Relaxed crystal structures

Cr2WO6 (P321), relaxed in r2SCAN+U:
{"group": "P321", "cell": {"a": 8.498, "c": 4.456}, "sites": [["Cr", "3e", 0.3523, 0, 0], ["Cr", "3f", 0.6866, 0, 0.5], ["W", "1a", 0, 0, 0], ["W", "2d", "1/3", "2/3", 0.5039], ["O", "6g", 0.2177, 0.0981, 0.2332], ["O", "6g", 0.426, 0.5427, 0.7403], ["O", "6g", 0.2304, 0.7809, 0.2676]]}

Mn2WO6 (P321), relaxed in r2SCAN+U:
{"group": "P321", "cell": {"a": 8.567, "c": 4.588}, "sites": [["Mn", "3e", 0.3502, 0, 0], ["Mn", "3f", 0.6842, 0, 0.5], ["W", "1a", 0, 0, 0], ["W", "2d", "1/3", "2/3", 0.5281], ["O", "6g", 0.0948, 0.2178, 0.7755], ["O", "6g", 0.1169, 0.5649, 0.7552], ["O", "6g", 0.218, 0.7661, 0.2956]]}

Mn4WO5 (I4/m), relaxed in r2SCAN+U:
{"group": "I4/m", "cell": {"a": 7.084, "c": 4.41}, "sites": [["W", "2a", 0, 0, 0], ["Mn", "8h", 0.197, 0.393, 0], ["O", "2b", 0, 0, 0.5], ["O", "8h", 0.3066, 0.1031, 0]]}

Mn4W2O9 (Cc), relaxed in r2SCAN+U:
{"group": "Cc", "cell": {"a": 9.225, "b": 5.349, "c": 14.042, "beta": 90.55}, "sites": [["Mn", "4a", 0, 0.001, 0], ["Mn", "4a", 0.0003, 0.0019, 0.7175], ["Mn", "4a", 0.1704, 0.4963, 0.3182], ["Mn", "4a", 0.3457, 0.0057, 0.1588], ["W", "4a", 0.1721, 0.4934, 0.5416], ["W", "4a", 0.3354, 0.0017, 0.8719], ["O", "4a", 0.0287, 0.2979, 0.61], ["O", "4a", 0.1572, 0.2037, 0.1034], ["O", "4a", 0.1829, 0.1274, 0.7921], ["O", "4a", 0.1842, 0.2069, 0.448], ["O", "4a", 0.3129, 0.3343, 0.9449], ["O", "4a", 0.3392, 0.3626, 0.609], ["O", "4a", 0.3419, 0.2808, 0.2813], ["O", "4a", 0.4744, 0.1579, 0.7826], ["O", "4a", 0.4927, 0.1077, 0.4521]]}

Fe4W2O9 (Cc), relaxed in r2SCAN+U:
{"group": "Cc", "cell": {"a": 9.187, "b": 5.224, "c": 14.023, "beta": 90.18}, "sites": [["Fe", "4a", 0, 0.0028, 0], ["Fe", "4a", 0.0077, 0.0093, 0.7088], ["Fe", "4a", 0.1703, 0.4813, 0.3179], ["Fe", "4a", 0.3428, 0.0041, 0.1572], ["W", "4a", 0.1723, 0.4829, 0.5326], ["W", "4a", 0.3405, 0.0145, 0.8635], ["O", "4a", 0.0248, 0.2913, 0.6046], ["O", "4a", 0.1578, 0.2018, 0.0895], ["O", "4a", 0.1901, 0.1542, 0.7837], ["O", "4a", 0.185, 0.1905, 0.4375], ["O", "4a", 0.3237, 0.3546, 0.9376], ["O", "4a", 0.3366, 0.343, 0.6], ["O", "4a", 0.3421, 0.2674, 0.269], ["O", "4a", 0.4852, 0.1798, 0.7747], ["O", "4a", 0.4942, 0.1019, 0.4426]]}

Fe4W2O9 (C2), relaxed in r2SCAN+U:
{"group": "C2", "cell": {"a": 9.142, "b": 5.227, "c": 14.173, "beta": 90.56}, "sites": [["Fe", "4c", 0.0032, 0, 0.3973], ["Fe", "4c", 0.0132, 0.0322, 0.1023], ["Fe", "4c", 0.165, 0.518, 0.7184], ["Fe", "4c", 0.1757, 0.5331, 0.2197], ["W", "4c", 0.1651, 0.5116, 0.4241], ["W", "4c", 0.166, 0.5511, 0.9233], ["O", "2a", 0, 0.7429, 0], ["O", "2b", 0, 0.382, 0.5], ["O", "4c", 0.0079, 0.3903, 0.8557], ["O", "4c", 0.0277, 0.6513, 0.3276], ["O", "4c", 0.1588, 0.8398, 0.8363], ["O", "4c", 0.1644, 0.8337, 0.5012], ["O", "4c", 0.1667, 0.2121, 0.347], ["O", "4c", 0.1799, 0.1614, 0.6539], ["O", "4c", 0.1897, 0.207, 0.9989], ["O", "4c", 0.2, 0.8998, 0.1697]]}

Cr2WO5 (C2/c), relaxed in r2SCAN+U:
{"group": "C2/c", "cell": {"a": 9.914, "b": 5.158, "c": 7.222, "beta": 112.14}, "sites": [["W", "4a", 0, 0, 0], ["Cr", "8f", 0.1229, 0.5078, 0.2092], ["O", "4e", 0, 0.1959, 0.25], ["O", "8f", 0.0838, 0.6474, 0.4418], ["O", "8f", 0.1906, 0.8441, 0.1587]]}

CrWO4 (I41md), relaxed in HSE06:
{"group": "I4_1md", "cell": {"a": 6.421, "c": 6.161}, "sites": [["W", "4a", 0, 0, 0], ["Cr", "4a", 0, 0, 0.5152], ["O", "8b", 0, 0.2022, 0.2698], ["O", "8b", 0, 0.1917, 0.7639]]}

Fe4W2O9 (C2/c), relaxed in r2SCAN+U:
{"group": "C2/c", "cell": {"a": 9.09, "b": 5.298, "c": 14.168, "beta": 86.37}, "sites": [["Fe", "8f", 0.0107, 0.9786, 0.1489], ["Fe", "8f", 0.1588, 0.4987, 0.4666], ["W", "8f", 0.1747, 0.4922, 0.174], ["O", "4e", 0, 0.3606, 0.25], ["O", "8f", 0.035, 0.6342, 0.0837], ["O", "8f", 0.1624, 0.8206, 0.2536], ["O", "8f", 0.1723, 0.1855, 0.0918], ["O", "8f", 0.1777, 0.1393, 0.4031]]}

CrWO4 (P-421m), relaxed in r2SCAN+U:
{"group": "P-42_1m", "cell": {"a": 4.552, "c": 6.203}, "sites": [["W", "2c", 0, 0.5, 0.1428], ["Cr", "2c", 0, 0.5, 0.6265], ["O", "4e", 0.2011, 0.7011, 0.8808], ["O", "4e", 0.193, 0.693, 0.3792]]}
